Relaxed surfaces of Cs3TaTe4 (Pnma)

Miller indices refer to the conventional cell with roughly a = 10.9 Å, b = 12.4 Å, c = 10.8 Å. A slab's termination, or an adsorbate's site, needn't be the most stable one. Unless it was free, the lattice is the bulk crystal's, which may come from another functional.

A (010) slab (12 Cs, 4 Ta and 16 Te atoms), relaxed in r2SCAN+rVV10:
32
Lattice="10.8574 0 0 0 10.8235 0 0 0 27.8528" pbc="T T F"
Cs 4.981 2.259 8.261
Cs 10.41 3.153 8.261
Te 3.712 5.9 8.721
Te 9.141 10.335 8.721
Ta 7.823 0.327 10.796
Te 2.245 2.464 10.758
Te 7.674 2.948 10.758
Ta 2.394 5.084 10.796
Te 10.819 6.05 10.77
Te 5.39 10.186 10.77
Cs 6.953 6.688 10.885
Cs 1.525 9.547 10.885
Te 3.559 5.828 13.008
Te 8.988 10.407 13.008
Cs 5.011 2.188 13.435
Cs 10.439 3.224 13.435
Cs 0.418 7.6 14.418
Cs 5.847 8.636 14.418
Te 1.869 0.417 14.845
Te 7.298 4.995 14.845
Cs 9.333 1.277 16.968
Cs 3.904 4.135 16.968
Te 5.467 0.638 17.083
Te 0.039 4.774 17.083
Ta 8.464 5.739 17.056
Te 3.184 7.876 17.095
Te 8.612 8.36 17.095
Ta 3.035 10.496 17.056
Te 1.717 0.488 19.132
Te 7.145 4.924 19.132
Cs 0.447 7.671 19.591
Cs 5.876 8.565 19.591

A (011) slab (24 Cs, 8 Ta and 32 Te atoms), relaxed in r2SCAN+rVV10:
64
Lattice="10.8574 0 0 0 16.5161 0 0 0 32.2275" pbc="T T F"
Te 3.748 7.227 8.32
Te 1.68 15.485 8.32
Te 5.464 0.556 9.518
Cs 9.451 0.872 9.493
Te 10.822 8.814 9.518
Cs 6.835 9.13 9.493
Cs 10.579 4.991 9.969
Cs 5.707 13.249 9.969
Ta 2.397 8.219 10.285
Ta 3.032 16.477 10.285
Cs 4.826 4.233 10.498
Cs 0.603 12.491 10.498
Te 1.839 2.057 11.302
Te 3.59 10.315 11.302
Te 7.653 6.483 11.828
Te 8.633 14.741 11.828
Te 2.278 6.434 12.195
Te 3.151 14.692 12.195
Te 9.044 2.698 13.031
Te 7.242 10.956 13.031
Cs 5.906 0.486 13.397
Cs 10.38 8.744 13.397
Ta 7.768 4.817 13.826
Ta 8.518 13.075 13.826
Cs 5.011 8.082 14.194
Cs 0.417 16.34 14.194
Te 5.347 4.168 14.557
Te 0.082 12.426 14.557
Cs 1.503 3.967 14.896
Cs 3.925 12.225 14.896
Te 8.984 5.978 15.812
Te 7.302 14.236 15.812
Te 1.874 8.105 16.415
Te 3.555 16.363 16.415
Cs 6.932 1.858 17.331
Cs 9.354 10.116 17.331
Te 10.775 1.657 17.67
Te 5.511 9.916 17.67
Cs 5.846 6.002 18.034
Cs 10.44 14.26 18.034
Ta 2.339 1.009 18.402
Ta 3.089 9.267 18.402
Cs 0.478 5.34 18.83
Cs 4.951 13.598 18.83
Te 3.615 3.127 19.197
Te 1.814 11.385 19.197
Te 8.58 7.649 20.033
Te 7.706 15.907 20.033
Te 3.204 7.6 20.4
Te 2.224 15.858 20.4
Te 7.267 3.768 20.925
Te 9.019 12.026 20.925
Cs 10.255 1.593 21.729
Cs 6.031 9.851 21.729
Ta 8.46 5.865 21.943
Ta 7.826 14.123 21.943
Cs 5.151 0.835 22.259
Cs 0.278 9.093 22.259
Cs 4.022 4.953 22.735
Te 0.036 5.27 22.709
Cs 1.406 13.211 22.735
Te 5.393 13.528 22.709
Te 7.109 6.856 23.908
Te 9.177 15.114 23.908

A (110) slab (24 Cs, 8 Ta and 32 Te atoms), relaxed in r2SCAN+rVV10 with the first 28 atoms held:
64
Lattice="10.8235 0 0 0 16.5383 0 0 0 32.8706" pbc="T T F"
Cs 4.311 9.328 13.477
Te 0.502 12.328 13.639
Cs 8.608 6.045 13.691
Te 7.975 9.792 14.009
Ta 10.569 9.882 14.114
Cs 7.628 13.558 14.349
Cs 3.196 14.954 14.426
Ta 0.255 2.091 14.662
Te 2.848 2.181 14.766
Cs 2.216 5.928 15.084
Te 10.322 16.184 15.137
Cs 6.512 2.645 15.299
Te 5.913 6.462 16.401
Te 4.673 11.855 16.38
Te 10.085 3.682 16.491
Te 0.502 9.075 16.47
Cs 1.101 12.892 17.572
Te 4.91 15.892 17.734
Cs 7.628 9.609 17.786
Te 8.26 13.356 18.104
Ta 5.666 13.446 18.209
Cs 8.608 0.583 18.444
Cs 2.216 1.979 18.521
Ta 5.157 5.655 18.757
Te 2.563 5.745 18.861
Te 5.913 3.209 19.232
Cs 3.196 9.492 19.179
Cs 9.723 6.209 19.394
Te 4.607 4.483 8.313
Te 7.022 14.967 8.708
Cs 7.465 2.343 9.599
Cs 1.299 5.897 9.605
Te 4.474 8.49 9.661
Te 8.194 6.272 9.796
Ta 5.591 6.165 10.033
Te 2.854 15.259 10.012
Cs 7.928 10.083 10.164
Cs 2.167 11.48 10.211
Ta 5.351 14.839 10.672
Cs 3.219 2.27 11.076
Cs 9.934 15.542 11.367
Te 5.397 12.453 11.722
Te 0.704 8.347 12.242
Te 10.339 2.857 12.262
Te 4.999 5.33 12.45
Te 6.148 0.056 12.47
Te 10.411 10.207 20.421
Te 0.737 15.481 20.4
Te 6.116 7.19 20.628
Te 4.927 12.68 20.609
Te 10.809 3.084 21.149
Cs 4.522 16.533 21.504
Cs 8.63 13.267 21.795
Ta 10.763 0.698 22.198
Cs 7.579 4.057 22.659
Cs 2.516 5.454 22.706
Ta 0.179 9.372 22.837
Te 8.266 0.278 22.859
Te 2.782 9.265 23.074
Te 9.885 7.047 23.21
Cs 6.711 9.641 23.266
Cs 2.054 13.194 23.272
Te 1.611 0.57 24.163
Te 10.019 11.054 24.557

A (111) slab (24 Cs, 8 Ta and 32 Te atoms), relaxed in r2SCAN+rVV10 with the first 24 atoms held:
64
Lattice="15.3307 0 0 -7.6893 14.6421 0 0 0 29.3168" pbc="T T F"
Te 8.656 0.921 12.293
Te -3.223 12.829 12.624
Te 3.425 5.393 12.81
Te 6.771 7.961 12.751
Cs 5.112 2.026 13.291
Cs 9.557 5.112 13.268
Cs 10.315 9.35 13.286
Cs 13.467 0.811 13.352
Te -1.603 7.589 13.356
Te 7.956 12.343 13.413
Te 3.399 12.281 13.516
Cs 0.338 4.296 14.596
Cs -0.242 11.54 14.721
Te 12.028 3.555 15.801
Te 7.47 3.492 15.903
Cs 9.648 0.383 15.965
Cs 5.112 6.486 16.031
Te 1.699 8.247 15.961
Cs 5.869 10.724 16.049
Cs -5.016 13.81 16.026
Te -3.329 10.443 16.507
Te 8.656 7.875 16.566
Te 3.319 3.007 16.693
Te 14.46 0.273 17.024
Cs -0.351 1.008 8.783
Te -0.337 7.497 9.293
Te 4.371 7.537 9.304
Te -5.935 12.564 9.361
Cs 1.966 4.601 9.519
Cs 10.299 3.201 9.562
Cs -2.781 10.346 9.604
Cs 5.924 0.272 9.759
Te 4.099 14.275 9.77
Te 10.909 6.962 10.213
Te 0.601 11.902 10.296
Te 6.722 4.17 10.484
Cs 5.917 10.864 10.468
Ta -1.985 6.473 11.01
Te -1.605 3.873 11.12
Ta 5.387 6.272 11.318
Ta 2.284 13.477 11.469
Ta -5.635 13.425 11.807
Te 1.732 1.377 11.882
Cs 1.938 8.814 12.124
Cs -1.842 7.022 17.193
Te -1.636 14.459 17.435
Ta 5.731 2.411 17.51
Ta 13.143 2.359 17.848
Ta 10.04 9.564 17.999
Te 1.701 11.963 18.197
Ta 2.081 9.363 18.306
Cs 9.509 4.972 18.849
Te 8.705 11.666 18.833
Te -0.505 3.934 19.02
Te 4.518 8.874 19.104
Te 11.327 1.561 19.547
Cs 1.861 0.921 19.558
Cs 2.877 5.49 19.713
Cs -1.87 11.235 19.798
Cs 5.128 12.635 19.755
Te 6.031 3.272 19.956
Te -4.275 8.299 20.013
Te 0.433 8.339 20.023
Cs 8.136 0.186 20.534

A (210) slab (36 Cs, 12 Ta and 48 Te atoms), relaxed in r2SCAN+rVV10 with the first 40 atoms held:
96
Lattice="10.8235 0 0 0 27.2106 0 0 0 32.1659" pbc="T T F"
Te 10.322 9.9 13.168
Te 5.913 23.505 13.168
Cs 7.628 3.678 13.347
Cs 8.608 17.283 13.347
Cs 3.196 4.986 13.841
Cs 2.216 18.592 13.841
Te 4.91 12.37 14.02
Te 0.502 25.975 14.02
Te 4.673 1.443 14.771
Te 0.739 15.049 14.771
Te 10.322 5.945 14.889
Te 5.913 19.551 14.889
Ta 0.255 8.42 15.172
Ta 5.157 22.025 15.172
Te 2.848 8.475 15.299
Te 2.563 22.081 15.299
Cs 8.608 12.483 15.436
Cs 7.628 26.088 15.436
Cs 6.512 8.757 15.946
Cs 9.723 22.362 15.946
Cs 1.101 2.073 16.22
Cs 4.311 15.679 16.22
Cs 2.216 11.953 16.73
Cs 3.196 25.558 16.73
Te 8.26 2.355 16.867
Te 7.975 15.961 16.867
Ta 5.666 2.41 16.994
Ta 10.569 16.016 16.994
Te 4.91 4.885 17.277
Te 0.502 18.491 17.277
Te 10.085 9.387 17.395
Te 6.151 22.993 17.395
Te 5.913 12.066 18.146
Te 10.322 25.671 18.146
Cs 8.608 5.844 18.325
Cs 7.628 19.45 18.325
Cs 2.216 7.152 18.819
Cs 3.196 20.758 18.819
Te 4.91 0.931 18.998
Te 0.502 14.536 18.998
Te 6.648 7.038 8.394
Te 9.588 20.643 8.394
Cs 1.958 3.018 8.845
Cs 3.454 16.624 8.845
Te 4.541 12.906 9.801
Te 0.87 26.511 9.801
Te 2.623 6.594 9.973
Te 2.789 20.199 9.973
Ta 5.177 6.072 10.274
Ta 0.235 19.677 10.274
Te 5.4 3.479 10.374
Te 0.011 17.084 10.374
Cs 7.327 10.221 10.489
Cs 8.908 23.826 10.489
Cs 9.72 6.448 11.074
Cs 6.515 20.053 11.074
Cs 1.168 13.583 11.514
Cs 4.244 27.188 11.514
Te 8.015 0.141 11.775
Cs 3.186 9.778 11.804
Te 8.221 13.746 11.775
Cs 2.225 23.383 11.804
Ta 10.594 0.243 11.983
Ta 5.641 13.848 11.983
Te 0.511 2.724 12.341
Te 4.901 16.329 12.341
Te 6.074 7.151 12.517
Te 10.161 20.757 12.517
Te 0.662 3.679 19.649
Te 4.749 17.285 19.649
Te 5.923 8.107 19.824
Te 10.312 21.712 19.824
Ta 5.183 10.588 20.183
Ta 0.229 24.193 20.183
Cs 8.598 1.053 20.362
Te 2.603 10.69 20.391
Cs 7.637 14.658 20.362
Te 2.809 24.295 20.391
Cs 9.656 10.853 20.652
Cs 6.58 24.458 20.652
Cs 4.308 4.383 21.092
Cs 1.104 17.988 21.092
Cs 1.915 0.61 21.676
Cs 3.496 14.215 21.676
Te 10.812 7.352 21.792
Te 5.423 20.957 21.792
Ta 10.588 4.758 21.891
Ta 5.647 18.364 21.891
Te 8.035 4.237 22.192
Te 8.201 17.842 22.192
Te 6.282 11.53 22.365
Te 9.953 25.135 22.365
Cs 7.37 7.812 23.321
Cs 8.866 21.417 23.321
Te 1.236 3.793 23.772
Te 4.176 17.398 23.772

A (101) slab (24 Cs, 8 Ta and 32 Te atoms), relaxed in r2SCAN+rVV10:
64
Lattice="12.4753 0 0 0 15.3307 0 0 0 32.2787" pbc="T T F"
Cs 9.356 1.92 8.416
Te 9.356 11.433 8.548
Te 7.164 5.935 9.461
Te 11.549 5.935 9.461
Te 7.224 14.66 10.227
Te 11.489 14.66 10.227
Ta 9.356 13.179 10.436
Cs 0.434 2.664 10.802
Cs 5.803 2.664 10.802
Cs 3.119 7.283 10.783
Cs 6.849 9.689 10.833
Cs 11.864 9.689 10.833
Ta 9.356 5.684 10.854
Te 3.119 11.021 11.609
Te 3.119 0.243 11.873
Te 9.356 3.317 11.993
Te 9.356 7.473 12.727
Te 9.356 11.973 12.794
Te 3.119 4.383 12.922
Cs 0.485 13.368 13.462
Cs 5.753 13.368 13.462
Ta 3.119 1.915 13.85
Ta 3.119 9.993 14.014
Cs 9.356 0.244 14.261
Te 0.965 8.552 14.315
Te 5.273 8.552 14.315
Cs 6.786 5.084 14.364
Cs 11.927 5.084 14.364
Te 0.936 1.588 15.228
Te 5.301 1.588 15.228
Cs 9.356 9.521 15.768
Te 3.119 11.902 15.779
Te 9.356 3.333 16.5
Cs 3.119 5.714 16.511
Te 7.174 13.647 17.051
Te 11.539 13.647 17.051
Cs 0.548 10.151 17.915
Cs 5.689 10.151 17.915
Te 7.202 6.683 17.964
Te 11.511 6.683 17.964
Cs 3.119 14.991 18.018
Ta 9.356 5.242 18.264
Ta 9.356 13.32 18.428
Cs 6.723 1.867 18.817
Cs 11.99 1.867 18.817
Te 9.356 10.852 19.357
Te 3.119 3.262 19.485
Te 3.119 7.762 19.552
Te 3.119 11.918 20.286
Te 9.356 14.992 20.406
Te 9.356 4.214 20.669
Cs 0.611 5.546 21.445
Cs 5.626 5.546 21.445
Ta 3.119 9.55 21.424
Cs 9.356 7.952 21.496
Cs 6.672 12.571 21.476
Cs 12.041 12.571 21.476
Ta 3.119 2.056 21.842
Te 0.987 0.575 22.052
Te 5.251 0.575 22.052
Te 0.926 9.3 22.818
Te 5.312 9.3 22.818
Te 3.119 3.802 23.731
Cs 3.119 13.315 23.862

A (021) slab (24 Cs, 8 Ta and 32 Te atoms), relaxed in r2SCAN+rVV10 with the first 38 atoms held:
64
Lattice="10.8574 0 0 0 24.9846 0 0 0 31.4266" pbc="T T F"
Cs 9.351 5.625 12.462
Te 5.502 5.312 12.642
Ta 7.779 17.385 12.884
Ta 3.078 4.451 13.138
Te 5.355 16.524 13.38
Te 3.598 11.833 13.594
Cs 1.506 16.211 13.561
Cs 10.37 21.24 13.683
Te 7.259 23.456 14.095
Cs 4.941 20.391 14.173
Te 8.645 2.451 14.291
Te 3.216 2.204 14.433
Te 1.831 6.183 14.629
Cs 10.37 9.248 14.552
Cs 4.941 8.399 15.041
Te 9.027 17.806 15.13
Cs 6.935 13.429 15.164
Te 10.784 13.116 15.344
Ta 8.507 0.204 15.586
Ta 2.351 12.255 15.84
Te 0.073 24.327 16.082
Te 1.831 19.637 16.297
Cs 3.922 24.014 16.263
Cs 5.916 4.059 16.385
Te 9.027 6.275 16.798
Cs 0.487 3.21 16.875
Te 7.641 10.254 16.993
Te 2.213 10.007 17.136
Te 3.598 13.987 17.331
Cs 5.916 17.052 17.254
Cs 0.487 16.203 17.743
Te 7.259 0.625 17.832
Cs 9.351 21.232 17.866
Te 5.502 20.919 18.047
Ta 7.779 8.007 18.288
Ta 3.078 20.058 18.543
Te 5.355 7.146 18.784
Cs 1.506 6.833 18.965
Te 3.818 21.184 8.317
Cs 10.351 18.635 9.244
Cs 4.941 17.744 9.741
Te 10.843 22.444 9.885
Cs 6.837 22.81 10.071
Ta 2.396 21.601 10.442
Te 1.745 4.032 10.965
Te 9.058 15.671 11.429
Te 7.628 19.634 11.543
Te 2.199 19.315 11.71
Cs 5.819 1.497 11.959
Te 3.569 23.291 12.058
Cs 0.547 0.579 12.258
Cs 10.31 11.88 19.168
Te 7.288 14.152 19.369
Cs 5.039 10.961 19.467
Te 8.658 18.128 19.716
Te 3.229 17.809 19.884
Te 1.799 21.772 19.997
Te 9.112 8.426 20.462
Ta 8.461 15.842 20.985
Cs 4.02 14.633 21.356
Te 0.015 14.999 21.542
Cs 5.917 19.699 21.686
Cs 0.506 18.808 22.183
Te 7.04 16.259 23.109

A (120) slab (24 Cs, 8 Ta and 32 Te atoms), relaxed in r2SCAN+rVV10 with the first 32 atoms held:
64
Lattice="10.8235 0 0 0 25.0433 0 0 0 30.0565" pbc="T T F"
Ta 5.157 18.344 12.505
Te 2.563 18.464 12.574
Te 10.322 23.044 12.718
Cs 9.723 19.076 12.926
Cs 8.608 1.427 12.999
Cs 2.216 14.794 13.484
Te 4.673 7.797 13.64
Te 4.91 12.055 13.599
Te 6.151 20.446 13.713
Te 5.913 16.188 13.754
Cs 8.608 13.449 13.868
Cs 2.216 1.773 14.353
Cs 1.101 9.167 14.426
Te 0.502 5.199 14.634
Te 8.26 9.779 14.778
Ta 5.666 9.899 14.847
Ta 0.255 23.051 15.209
Te 2.848 23.171 15.278
Te 5.913 2.708 15.423
Cs 6.512 23.783 15.63
Cs 7.628 6.134 15.703
Cs 3.196 19.501 16.189
Te 0.739 12.504 16.344
Te 0.502 16.762 16.303
Te 10.085 0.11 16.417
Te 10.322 20.896 16.458
Cs 7.628 18.156 16.572
Cs 3.196 6.48 17.058
Cs 4.311 13.874 17.131
Te 4.91 9.906 17.338
Te 7.975 14.486 17.483
Ta 10.569 14.606 17.551
Te 4.656 23.51 8.273
Te 4.805 2.731 8.472
Cs 8.433 4.025 8.522
Cs 1.501 0.451 8.767
Te 8.341 0.395 9.235
Ta 5.731 0.514 9.467
Te 6.122 18.347 10.131
Cs 7.422 21.922 10.374
Te 0.618 3.249 10.919
Te 0.373 7.513 10.997
Cs 7.523 8.744 11.211
Cs 3.185 22.124 11.603
Cs 4.16 4.357 11.915
Te 5.068 0.366 12.008
Te 7.858 5.133 12.079
Ta 10.472 5.32 12.168
Ta 5.06 2.587 17.888
Te 2.446 2.774 17.978
Te 10.479 7.541 18.048
Cs 9.572 3.55 18.141
Cs 8.597 10.826 18.453
Cs 2.112 24.206 18.846
Te 5.784 0.394 19.06
Te 6.03 4.658 19.137
Cs 2.01 11.028 19.683
Te 0.71 14.603 19.926
Ta 0.319 7.392 20.589
Te 2.929 7.512 20.822
Cs 6.912 7.456 21.289
Cs 3.022 3.882 21.535
Te 10.217 5.176 21.584
Te 10.067 9.441 21.784

A (100) slab (12 Cs, 4 Ta and 16 Te atoms), relaxed in r2SCAN+rVV10:
32
Lattice="10.8235 0 0 0 12.4753 0 0 0 27.3839" pbc="T T F"
Te 1.129 9.356 8.196
Cs 2.132 0.459 8.769
Cs 2.132 5.779 8.769
Te 5.761 0.944 9.947
Te 5.761 5.293 9.947
Cs 4.453 9.356 10.176
Te 8.195 9.356 10.177
Ta 10.748 9.356 10.521
Ta 5.034 3.119 11.172
Te 2.432 3.119 11.42
Te 0.62 7.22 11.876
Te 0.62 11.493 11.876
Cs 9.689 3.119 12.314
Cs 7.66 6.826 13.036
Cs 7.66 11.887 13.036
Te 6.097 3.119 13.57
Te 4.727 9.356 13.814
Cs 3.164 0.588 14.348
Cs 3.164 5.65 14.348
Cs 1.134 9.356 15.07
Te 10.204 0.983 15.508
Te 10.204 5.255 15.508
Te 8.391 9.356 15.964
Ta 5.789 9.356 16.212
Ta 0.075 3.119 16.863
Te 2.629 3.119 17.207
Cs 6.371 3.119 17.208
Te 5.063 7.182 17.437
Te 5.063 11.531 17.437
Cs 8.691 6.696 18.615
Cs 8.691 12.017 18.615
Te 9.695 3.119 19.188
